Relaxed structures from a DFT study of the reaction SiH3* → SiH2* + H* (further dissociation; following SiH4 → SiH3* + H*; the grafted Si is bonded to three W of the surface) on bare W(110)

They can include metastable forms and reference structures, such as a clean host or a free molecule. Learned potentials proposed many of the starting structures, and made any amorphous part.

A slab (H4SiW64), relaxed in r2SCAN+rVV10 with the first 32 atoms held:
69
Lattice="10.9511 0 0 -3.6504 10.3248 0 0 0 22.5" pbc="T T F"
W 0.913 1.291 6
W 3.65 1.291 6
W 6.388 1.291 6
W 9.126 1.291 6
W 0 3.872 6
W 2.738 3.872 6
W 5.475 3.872 6
W 8.213 3.872 6
W -0.913 6.453 6
W 1.825 6.453 6
W 4.563 6.453 6
W 7.301 6.453 6
W -1.825 9.034 6
W 0.913 9.034 6
W 3.65 9.034 6
W 6.388 9.034 6
W 0 0 8.235
W 2.738 0 8.235
W 5.476 0 8.235
W 8.213 0 8.235
W -0.913 2.581 8.235
W 1.825 2.581 8.235
W 4.563 2.581 8.235
W 7.301 2.581 8.235
W -1.825 5.162 8.235
W 0.913 5.162 8.235
W 3.65 5.162 8.235
W 6.388 5.162 8.235
W -2.738 7.744 8.235
W 0 7.744 8.235
W 2.738 7.744 8.235
W 5.475 7.744 8.235
W 0.904 1.291 10.474
W 3.634 1.277 10.455
W 6.375 1.291 10.479
W 9.115 1.301 10.486
W 0.004 3.869 10.473
W 2.747 3.867 10.486
W 5.488 3.871 10.472
W 8.217 3.887 10.48
W -0.907 6.45 10.485
W 1.831 6.448 10.48
W 4.566 6.45 10.486
W 7.31 6.478 10.458
W -1.825 9.04 10.48
W 0.915 9.027 10.481
W 3.653 9.035 10.473
W 6.383 9.04 10.475
W 1.802 2.586 12.64
W -1.791 5.151 12.645
W 0.931 5.16 12.646
W 0.002 7.732 12.645
W 2.735 7.736 12.649
W 8.196 7.746 12.646
W 5.439 7.767 12.646
W -0.923 10.313 12.62
W 1.826 10.307 12.621
W 7.289 10.314 12.637
W 7.35 2.542 12.73
W -0.895 2.584 12.653
W 4.531 2.564 12.675
W 3.653 5.184 12.674
W 6.39 5.209 12.68
W 4.56 10.321 12.653
H 7.854 6.073 13.73
H 4.58 2.543 14.512
Si 5.886 3.629 14.536
H 7.247 2.512 14.557
H 5.854 3.754 16.013

A slab (H4SiW64), relaxed in r2SCAN+rVV10 with the first 32 atoms held:
69
Lattice="10.9511 0 0 -3.6504 10.3248 0 0 0 22.5" pbc="T T F"
W 0.913 1.291 6
W 3.65 1.291 6
W 6.388 1.291 6
W 9.126 1.291 6
W 0 3.872 6
W 2.738 3.872 6
W 5.475 3.872 6
W 8.213 3.872 6
W -0.913 6.453 6
W 1.825 6.453 6
W 4.563 6.453 6
W 7.301 6.453 6
W -1.825 9.034 6
W 0.913 9.034 6
W 3.65 9.034 6
W 6.388 9.034 6
W 0 0 8.235
W 2.738 0 8.235
W 5.476 0 8.235
W 8.213 0 8.235
W -0.913 2.581 8.235
W 1.825 2.581 8.235
W 4.563 2.581 8.235
W 7.301 2.581 8.235
W -1.825 5.162 8.235
W 0.913 5.162 8.235
W 3.65 5.162 8.235
W 6.388 5.162 8.235
W -2.738 7.744 8.235
W 0 7.744 8.235
W 2.738 7.744 8.235
W 5.475 7.744 8.235
W 0.913 1.294 10.476
W 3.659 1.281 10.486
W 6.383 1.305 10.473
W 9.124 1.292 10.483
W 0.006 3.871 10.476
W 2.752 3.863 10.489
W 5.49 3.879 10.483
W 8.233 3.888 10.455
W 1.827 6.447 10.471
W -0.91 6.455 10.482
W 4.559 6.456 10.476
W 7.3 6.457 10.481
W -1.834 9.036 10.482
W 0.902 9.011 10.45
W 3.641 9.041 10.483
W 6.381 9.039 10.481
W 2.719 0.002 12.625
W 10.94 -0.001 12.646
W -0.898 2.57 12.649
W 9.113 5.142 12.63
W 0.914 5.153 12.636
W 3.63 5.184 12.649
W -0.008 7.736 12.62
W 2.752 7.717 12.637
W 8.206 7.73 12.643
W 5.461 7.765 12.642
W 8.225 0.008 12.678
W 1.818 2.58 12.652
W 7.35 2.6 12.653
W 6.402 5.175 12.652
W 1.809 10.276 12.664
W 4.527 2.585 12.788
H 4.904 4.311 13.745
Si 6.122 1.515 14.524
H 1.77 10.279 14.492
H 4.519 2.323 14.584
H 6.253 1.499 16.002

A slab (H4SiW64), relaxed in r2SCAN+rVV10 with the first 32 atoms held:
69
Lattice="10.9511 0 0 -3.6504 10.3248 0 0 0 22.5" pbc="T T F"
W 0.913 1.291 6
W 3.65 1.291 6
W 6.388 1.291 6
W 9.126 1.291 6
W 0 3.872 6
W 2.738 3.872 6
W 5.476 3.872 6
W 8.213 3.872 6
W -0.913 6.453 6
W 1.825 6.453 6
W 4.563 6.453 6
W 7.301 6.453 6
W -1.825 9.034 6
W 0.913 9.034 6
W 3.65 9.034 6
W 6.388 9.034 6
W 0 0 8.235
W 2.738 0 8.235
W 5.476 0 8.235
W 8.213 0 8.235
W -0.913 2.581 8.235
W 1.825 2.581 8.235
W 4.563 2.581 8.235
W 7.301 2.581 8.235
W -1.825 5.162 8.235
W 0.913 5.162 8.235
W 3.65 5.162 8.235
W 6.388 5.162 8.235
W -2.738 7.744 8.235
W 0 7.744 8.235
W 2.738 7.744 8.235
W 5.476 7.744 8.235
W 0.924 1.285 10.486
W 3.665 1.286 10.47
W 6.391 1.305 10.477
W 9.13 1.287 10.475
W 0.008 3.869 10.48
W 2.741 3.871 10.486
W 5.486 3.895 10.457
W 8.222 3.869 10.482
W -0.909 6.445 10.481
W 1.827 6.454 10.472
W 4.558 6.456 10.477
W 7.306 6.454 10.481
W -1.843 9.02 10.455
W 0.9 9.035 10.481
W 3.639 9.042 10.487
W 6.381 9.035 10.475
W 10.932 0.001 12.644
W -0.888 2.576 12.647
W 7.337 2.558 12.637
W 6.398 5.143 12.645
W 9.119 5.145 12.648
W 0.921 5.153 12.646
W 0.004 7.725 12.622
W 5.464 7.739 12.636
W 8.209 7.729 12.62
W 1.821 2.599 12.668
W 4.59 2.608 12.681
W 3.625 5.18 12.653
W 2.74 7.733 12.653
W -0.943 10.308 12.677
W 1.876 10.294 12.737
W 4.586 10.317 12.656
H 4.911 4.263 13.746
Si 4.076 1.047 14.541
H -0.898 10.297 14.512
H 1.761 10.218 14.561
H 4.031 1.176 16.018

A slab (H4SiW64), relaxed in r2SCAN+rVV10 with the first 32 atoms held:
69
Lattice="10.9511 0 0 -3.6504 10.3248 0 0 0 22.5" pbc="T T F"
W 0.913 1.291 6
W 3.65 1.291 6
W 6.388 1.291 6
W 9.126 1.291 6
W 0 3.872 6
W 2.738 3.872 6
W 5.475 3.872 6
W 8.213 3.872 6
W -0.913 6.453 6
W 1.825 6.453 6
W 4.563 6.453 6
W 7.301 6.453 6
W -1.825 9.034 6
W 0.913 9.034 6
W 3.65 9.034 6
W 6.388 9.034 6
W 0 0 8.235
W 2.738 0 8.235
W 5.476 0 8.235
W 8.213 0 8.235
W -0.913 2.581 8.235
W 1.825 2.581 8.235
W 4.563 2.581 8.235
W 7.301 2.581 8.235
W -1.825 5.162 8.235
W 0.913 5.162 8.235
W 3.65 5.162 8.235
W 6.388 5.162 8.235
W -2.738 7.744 8.235
W 0 7.744 8.235
W 2.738 7.744 8.235
W 5.475 7.744 8.235
W 0.901 1.276 10.461
W 3.639 1.292 10.484
W 6.378 1.299 10.482
W 9.12 1.293 10.48
W 0.007 3.867 10.487
W 2.743 3.868 10.459
W 5.47 3.881 10.491
W 8.215 3.87 10.473
W -0.906 6.448 10.476
W 1.828 6.447 10.487
W 4.571 6.47 10.462
W 7.306 6.453 10.48
W -1.822 9.027 10.483
W 0.912 9.034 10.472
W 3.645 9.04 10.479
W 6.388 9.034 10.486
W 5.473 0.006 12.646
W 8.205 0.009 12.641
W 10.01 2.582 12.639
W -1.807 5.147 12.639
W 6.399 5.175 12.646
W 0.01 7.737 12.644
W 5.475 7.746 12.63
W 8.212 7.735 12.638
W 2.724 7.771 12.64
W -0.897 10.316 12.629
W 7.298 10.317 12.63
W 1.8 2.559 12.699
W 4.554 2.57 12.73
W 7.299 2.578 12.658
W 0.892 5.177 12.663
W 3.642 5.218 12.697
H 6.042 3.46 13.769
H 1.606 2.573 14.495
H 3.644 5.335 14.501
Si 2.96 3.711 14.555
H 2.92 3.743 16.033

A slab (H4SiW64), relaxed in r2SCAN+rVV10 with the first 32 atoms held:
69
Lattice="10.9511 0 0 -3.6504 10.3248 0 0 0 22.5" pbc="T T F"
W 0.913 1.291 6
W 3.65 1.291 6
W 6.388 1.291 6
W 9.126 1.291 6
W 0 3.872 6
W 2.738 3.872 6
W 5.475 3.872 6
W 8.213 3.872 6
W -0.913 6.453 6
W 1.825 6.453 6
W 4.563 6.453 6
W 7.301 6.453 6
W -1.825 9.034 6
W 0.913 9.034 6
W 3.65 9.034 6
W 6.388 9.034 6
W 0 0 8.235
W 2.738 0 8.235
W 5.476 0 8.235
W 8.213 0 8.235
W -0.913 2.581 8.235
W 1.825 2.581 8.235
W 4.563 2.581 8.235
W 7.301 2.581 8.235
W -1.825 5.162 8.235
W 0.913 5.162 8.235
W 3.65 5.162 8.235
W 6.388 5.162 8.235
W -2.738 7.744 8.235
W 0 7.744 8.235
W 2.738 7.744 8.235
W 5.475 7.744 8.235
W 0.897 1.271 10.458
W 3.644 1.286 10.484
W 6.375 1.298 10.483
W 9.118 1.294 10.477
W 0.002 3.869 10.49
W 2.733 3.867 10.464
W 5.465 3.88 10.49
W 8.21 3.87 10.474
W -0.902 6.446 10.482
W 1.83 6.446 10.486
W 4.574 6.472 10.458
W 7.307 6.457 10.477
W -1.821 9.028 10.485
W 0.914 9.032 10.472
W 3.645 9.045 10.477
W 6.381 9.033 10.48
W 5.466 0.008 12.643
W 8.214 0.023 12.64
W 10.938 0.012 12.644
W 9.997 2.607 12.643
W -1.817 5.155 12.643
W 6.397 5.186 12.648
W -2.732 7.737 12.637
W 0.011 7.725 12.644
W 2.723 7.773 12.635
W 5.48 7.761 12.619
W -0.884 10.306 12.645
W 1.792 2.556 12.687
W 4.532 2.575 12.729
W 7.285 2.584 12.656
W 0.896 5.139 12.709
W 3.65 5.224 12.677
H 1.443 0.891 13.729
H 6.024 3.481 13.76
Si 2.785 3.834 14.531
H 3.664 5.321 14.494
H 2.812 3.809 16.016

A slab (H4SiW64), relaxed in r2SCAN+rVV10 with the first 32 atoms held:
69
Lattice="10.9511 0 0 -3.6504 10.3248 0 0 0 22.5" pbc="T T F"
W 0.913 1.291 6
W 3.65 1.291 6
W 6.388 1.291 6
W 9.126 1.291 6
W 0 3.872 6
W 2.738 3.872 6
W 5.475 3.872 6
W 8.213 3.872 6
W -0.913 6.453 6
W 1.825 6.453 6
W 4.563 6.453 6
W 7.301 6.453 6
W -1.825 9.034 6
W 0.913 9.034 6
W 3.65 9.034 6
W 6.388 9.034 6
W 0 0 8.235
W 2.738 0 8.235
W 5.476 0 8.235
W 8.213 0 8.235
W -0.913 2.581 8.235
W 1.825 2.581 8.235
W 4.563 2.581 8.235
W 7.301 2.581 8.235
W -1.825 5.162 8.235
W 0.913 5.162 8.235
W 3.65 5.162 8.235
W 6.388 5.162 8.235
W -2.738 7.744 8.235
W 0 7.744 8.235
W 2.738 7.744 8.235
W 5.475 7.744 8.235
W 0.896 1.273 10.454
W 3.646 1.284 10.483
W 6.376 1.297 10.485
W 9.12 1.293 10.476
W 0.002 3.868 10.485
W 2.737 3.862 10.467
W 5.466 3.879 10.492
W 8.213 3.87 10.474
W -0.902 6.444 10.482
W 1.832 6.445 10.484
W 4.575 6.473 10.456
W 7.309 6.453 10.474
W -1.823 9.027 10.486
W 0.914 9.031 10.476
W 3.646 9.044 10.476
W 6.384 9.032 10.484
W 8.212 0.015 12.641
W 10.939 0.022 12.637
W 10.02 2.584 12.646
W -1.808 5.154 12.637
W 6.408 5.189 12.645
W 0.037 7.707 12.639
W 2.729 7.765 12.641
W 5.474 7.759 12.619
W 1.822 10.321 12.647
W 2.767 0 12.658
W 1.789 2.55 12.658
W 4.526 2.562 12.737
W 7.294 2.576 12.653
W 0.904 5.132 12.701
W 3.661 5.225 12.676
W -2.732 7.726 12.657
H 6.021 3.479 13.744
H -2.364 9.407 13.705
Si 2.836 3.781 14.515
H 3.583 5.342 14.49
H 2.809 3.783 16

A slab (H4SiW64), relaxed in r2SCAN+rVV10 with the first 32 atoms held:
69
Lattice="10.9511 0 0 -3.6504 10.3248 0 0 0 22.5" pbc="T T F"
W 0.913 1.291 6
W 3.65 1.291 6
W 6.388 1.291 6
W 9.126 1.291 6
W 0 3.872 6
W 2.738 3.872 6
W 5.476 3.872 6
W 8.213 3.872 6
W -0.913 6.453 6
W 1.825 6.453 6
W 4.563 6.453 6
W 7.301 6.453 6
W -1.825 9.034 6
W 0.913 9.034 6
W 3.65 9.034 6
W 6.388 9.034 6
W 0 0 8.235
W 2.738 0 8.235
W 5.476 0 8.235
W 8.213 0 8.235
W -0.913 2.581 8.235
W 1.825 2.581 8.235
W 4.563 2.581 8.235
W 7.301 2.581 8.235
W -1.825 5.162 8.235
W 0.913 5.162 8.235
W 3.65 5.162 8.235
W 6.388 5.162 8.235
W -2.738 7.744 8.235
W 0 7.744 8.235
W 2.738 7.744 8.235
W 5.476 7.744 8.235
W 0.898 1.271 10.458
W 3.644 1.287 10.485
W 6.376 1.299 10.485
W 9.12 1.293 10.479
W 0.001 3.867 10.489
W 2.74 3.862 10.465
W 5.467 3.88 10.489
W 8.212 3.871 10.471
W -0.903 6.446 10.48
W 1.83 6.445 10.485
W 4.574 6.473 10.457
W 7.308 6.455 10.477
W -1.82 9.026 10.482
W 0.914 9.031 10.473
W 3.647 9.042 10.478
W 6.388 9.029 10.481
W 5.481 0.003 12.648
W 8.204 0.016 12.638
W -1.81 5.145 12.638
W 6.398 5.182 12.644
W -2.731 7.747 12.639
W 0.017 7.721 12.644
W 2.727 7.766 12.639
W 5.485 7.755 12.619
W -3.634 10.315 12.645
W -0.869 10.312 12.636
W 1.803 2.549 12.687
W 4.533 2.567 12.747
W 7.293 2.58 12.655
W 9.999 2.591 12.652
W 0.894 5.147 12.688
W 3.651 5.218 12.676
H 0.352 1.673 13.74
H 6.033 3.465 13.766
Si 2.887 3.759 14.534
H 3.518 5.365 14.488
H 2.831 3.79 16.018
